Relaxed crystal structures

LiMnRhO4 (P4122), relaxed in r2SCAN+U:
{"group": "P4_122", "cell": {"a": 5.876, "c": 8.319}, "sites": [["Li", "4c", 0.2433, 0.2433, 0.375], ["Rh", "4a", 0, 0.2658, 0], ["Mn", "4b", 0.5, 0.2612, 0], ["O", "8d", 0.9594, 0.2634, 0.2427], ["O", "8d", 0.5103, 0.266, 0.231]]}

LiMnRhO4 (P4122), relaxed in HSE06:
{"group": "P4_122", "cell": {"a": 5.852, "c": 8.276}, "sites": [["Li", "4c", 0.243, 0.243, 0.375], ["Rh", "4a", 0, 0.2662, 0], ["Mn", "4b", 0.5, 0.2615, 0], ["O", "8d", 0.9571, 0.2646, 0.2427], ["O", "8d", 0.5113, 0.2668, 0.2301]]}

LiMnRhO4 (P3121), relaxed in r2SCAN+U:
{"group": "P3_121", "cell": {"a": 5.928, "c": 14.176}, "sites": [["Li", "6c", 0.6603, 0.668, 0.3745], ["Mn", "3a", 0.3235, 0, "1/3"], ["Mn", "3b", 0.8392, 0, "5/6"], ["Rh", "6c", 0.5002, 0.3392, 0.1663], ["O", "6c", 0.6854, 0.6811, 0.238], ["O", "6c", 0.3796, 0.5302, 0.0793], ["O", "6c", 0.831, 0.5382, 0.0854], ["O", "6c", 0.8299, 0.9705, 0.0864]]}

LiMnCrO4 (P3121), relaxed in r2SCAN+U:
{"group": "P3_121", "cell": {"a": 5.811, "c": 14.124}, "sites": [["Li", "6c", 0.6635, 0.6718, 0.3726], ["Mn", "3a", 0.3294, 0, "1/3"], ["Mn", "3b", 0.8356, 0, "5/6"], ["Cr", "6c", 0.5007, 0.3369, 0.1662], ["O", "6c", 0.6781, 0.6758, 0.237], ["O", "6c", 0.3755, 0.5259, 0.0824], ["O", "6c", 0.8263, 0.5295, 0.0858], ["O", "6c", 0.8239, 0.9676, 0.0872]]}

Li7Mn9Rh7O32 (R3m), relaxed in r2SCAN+U:
{"group": "R3m", "cell": {"a": 11.786, "c": 14.233}, "sites": [["Li", "3a", 0, 0, 0.377], ["Li", "9b", 0.4987, 0.5013, 0.3607], ["Li", "9b", 0.4991, 0.5009, 0.6155], ["Rh", "3a", 0, 0, -0.0111], ["Rh", "18c", 0.2587, 0.0005, 0.489], ["Mn", "9b", 0.5001, 0.4999, -0.0114], ["Mn", "9b", 0.0817, 0.9183, 0.1605], ["Mn", "9b", 0.9185, 0.0815, 0.8168], ["O", "3a", 0, 0, 0.2299], ["O", "3a", 0, 0, 0.7509], ["O", "9b", 0.5076, 0.4924, 0.2247], ["O", "9b", 0.4917, 0.5083, 0.7526], ["O", "9b", 0.925, 0.075, 0.0848], ["O", "9b", 0.0751, 0.9249, 0.8932], ["O", "9b", 0.4285, 0.5715, 0.0755], ["O", "9b", 0.5686, 0.4314, 0.9023], ["O", "18c", 0.4351, 0.0852, 0.0703], ["O", "18c", 0.565, 0.9136, 0.9071]]}

Li6Mn9Rh7O32 (R-3m), relaxed in r2SCAN+U:
{"group": "R-3m", "cell": {"a": 11.792, "c": 14.232}, "sites": [["Li", "18h", 0.499, 0.501, 0.3723], ["Rh", "3a", 0, 0, 0], ["Rh", "18g", 0.2575, 0, 0.5], ["Mn", "9e", 0.5, 0, 0], ["Mn", "18h", 0.0814, 0.9186, 0.1714], ["O", "6c", 0, 0, 0.2375], ["O", "18h", 0.5077, 0.4923, 0.2364], ["O", "18h", 0.9248, 0.0752, 0.0953], ["O", "18h", 0.431, 0.569, 0.0882], ["O", "36i", 0.435, 0.0855, 0.0822]]}

Li7Mn9Rh7O32 (R3m), relaxed in HSE06:
{"group": "R3m", "cell": {"a": 11.729, "c": 14.164}, "sites": [["Li", "3a", 0, 0, 0.377], ["Li", "9b", 0.4984, 0.5016, 0.3588], ["Li", "9b", 0.499, 0.501, 0.615], ["Rh", "3a", 0, 0, -0.0122], ["Rh", "18c", 0.2588, 0.0004, 0.4879], ["Mn", "9b", 0.5, 0.5, -0.0127], ["Mn", "9b", 0.0817, 0.9183, 0.1601], ["Mn", "9b", 0.9186, 0.0814, 0.8151], ["O", "3a", 0, 0, 0.2289], ["O", "3a", 0, 0, 0.7499], ["O", "9b", 0.5083, 0.4917, 0.2229], ["O", "9b", 0.491, 0.509, 0.7523], ["O", "9b", 0.9256, 0.0744, 0.0847], ["O", "9b", 0.0746, 0.9254, 0.8911], ["O", "9b", 0.429, 0.571, 0.0744], ["O", "9b", 0.5678, 0.4322, 0.9017], ["O", "18c", 0.4358, 0.085, 0.0689], ["O", "18c", 0.5644, 0.9136, 0.9062]]}

LiMnRuO4 (P3121), relaxed in r2SCAN+U:
{"group": "P3_121", "cell": {"a": 5.957, "c": 14.451}, "sites": [["Li", "6c", 0.6568, 0.6595, 0.3765], ["Mn", "3a", 0.3191, 0, "1/3"], ["Mn", "3b", 0.8409, 0, "5/6"], ["Ru", "6c", 0.4996, 0.3405, 0.1666], ["O", "6c", 0.6416, 0.6608, 0.2416], ["O", "6c", 0.3797, 0.5307, 0.0806], ["O", "6c", 0.8253, 0.5345, 0.0866], ["O", "6c", 0.825, 0.9719, 0.0859]]}

Li7Mn9Rh7O32 (Cm), relaxed in r2SCAN+U:
{"group": "Cm", "cell": {"a": 11.683, "b": 11.758, "c": 8.297, "beta": 90.71}, "sites": [["Li", "2a", 0.385, 0, 0.385], ["Li", "2a", 0.6277, 0, 0.6206], ["Li", "2a", 0.886, 0, 0.3754], ["Li", "4b", 0.1313, 0.7555, 0.8716], ["Li", "4b", 0.8857, 0.7516, 0.1268], ["Rh", "2a", 0.0079, 0, 0.0007], ["Rh", "4b", 0.6375, 0.1289, 0.2428], ["Rh", "4b", 0.3792, 0.1289, 0.7596], ["Rh", "4b", 0.5085, 0.2582, 0.5007], ["Mn", "2a", 0.5083, 0, 0.0013], ["Mn", "4b", 0.7577, 0.7493, 0.5009], ["Mn", "2a", 0.2615, 0, 0.0069], ["Mn", "2a", 0.7547, 0, 0.9935], ["Mn", "4b", 0.1392, 0.1228, 0.2556], ["Mn", "4b", 0.878, 0.1222, 0.7473], ["O", "2a", 0.2485, 0, 0.2433], ["O", "2a", 0.7661, 0, 0.7609], ["O", "2a", 0.7528, 0, 0.2219], ["O", "2a", 0.2677, 0, 0.7829], ["O", "4b", 0.9903, 0.7622, 0.7442], ["O", "4b", 0.0261, 0.7613, 0.2566], ["O", "2a", 0.0299, 0, 0.2467], ["O", "2a", 0.9835, 0, 0.7585], ["O", "4b", 0.1419, 0.112, 0.0214], ["O", "4b", 0.8739, 0.1125, 0.9803], ["O", "2a", 0.5222, 0, 0.2296], ["O", "2a", 0.4949, 0, 0.7735], ["O", "4b", 0.8791, 0.643, 0.5158], ["O", "4b", 0.137, 0.6423, 0.4864], ["O", "4b", 0.2644, 0.2591, 0.7326], ["O", "4b", 0.7527, 0.2591, 0.268], ["O", "4b", 0.8731, 0.1318, 0.5178], ["O", "4b", 0.1438, 0.1351, 0.4816], ["O", "4b", 0.1325, 0.3915, 0.9976], ["O", "4b", 0.8848, 0.3917, 0.005]]}

Li7Mn9Rh7O32 (P1), relaxed in r2SCAN+U:
{"group": "P1", "cell": {"a": 8.285, "b": 8.281, "c": 8.306, "alpha": 90.55, "beta": 89.58, "gamma": 89.61}, "sites": [["Li", "1a", 0.757, 0, 0.875], ["Li", "1a", 0.006, 0.2399, 0.6197], ["Li", "1a", 0.0056, 0.7591, 0.1318], ["Li", "1a", 0.7466, 0.5001, 0.3758], ["Li", "1a", 0.2597, 0.5027, 0.8751], ["Li", "1a", 0.4982, 0.7487, 0.6237], ["Li", "1a", 0.5013, 0.2552, 0.1303], ["Mn", "1a", 0.1334, 0.1321, 0.002], ["Rh", "1a", 0.87, 0.8676, 0.5016], ["Rh", "1a", 0.874, 0.1307, 0.2464], ["Rh", "1a", 0.1316, 0.8714, 0.7558], ["Rh", "1a", 0.6358, 0.6342, 0.0012], ["Rh", "1a", 0.3699, 0.3678, 0.5015], ["Rh", "1a", 0.3699, 0.6347, 0.2514], ["Rh", "1a", 0.6359, 0.3684, 0.7512], ["Mn", "1a", 0.3818, 0.884, 0.006], ["Mn", "1a", 0.6216, 0.1209, 0.5012], ["Mn", "1a", 0.1247, 0.3793, 0.2495], ["Mn", "1a", 0.8822, 0.6206, 0.7509], ["Mn", "1a", 0.8849, 0.3803, -0.0021], ["Mn", "1a", 0.1223, 0.6218, 0.5019], ["Mn", "1a", 0.6213, 0.8812, 0.2516], ["Mn", "1a", 0.382, 0.1228, 0.7515], ["O", "1a", 0.1175, 0.1511, 0.2275], ["O", "1a", 0.8878, 0.8494, 0.7459], ["O", "1a", 0.8525, 0.1127, 0.4894], ["O", "1a", 0.1491, 0.901, 1.0012], ["O", "1a", 0.1498, 0.1187, 0.7701], ["O", "1a", 0.8524, 0.8873, 0.2582], ["O", "1a", 0.1113, 0.8465, 0.5164], ["O", "1a", 0.9013, 0.1477, 0.0007], ["O", "1a", 0.6149, 0.6521, 0.244], ["O", "1a", 0.3912, 0.3515, 0.745], ["O", "1a", 0.3505, 0.6129, 0.4937], ["O", "1a", 0.6565, 0.3881, 0.9947], ["O", "1a", 0.6537, 0.6131, 0.7582], ["O", "1a", 0.3519, 0.389, 0.2584], ["O", "1a", 0.615, 0.3503, 0.509], ["O", "1a", 0.3903, 0.6551, 0.0078], ["O", "1a", 0.3936, 0.8774, 0.2318], ["O", "1a", 0.6131, 0.1229, 0.7345], ["O", "1a", 0.1247, 0.3865, 0.4789], ["O", "1a", 0.8821, 0.6104, 0.9834], ["O", "1a", 0.8816, 0.3885, 0.7678], ["O", "1a", 0.1246, 0.6111, 0.2699], ["O", "1a", 0.3933, 0.1256, 0.5254], ["O", "1a", 0.6127, 0.8806, 0.0188], ["O", "1a", 0.8933, 0.3764, 0.2283], ["O", "1a", 0.1141, 0.6255, 0.7339], ["O", "1a", 0.6245, 0.89, 0.4815], ["O", "1a", 0.3658, 0.118, 0.9884], ["O", "1a", 0.3767, 0.8929, 0.7727], ["O", "1a", 0.6283, 0.1129, 0.2699], ["O", "1a", 0.8899, 0.622, 0.5213], ["O", "1a", 0.1191, 0.3663, 0.0139]]}
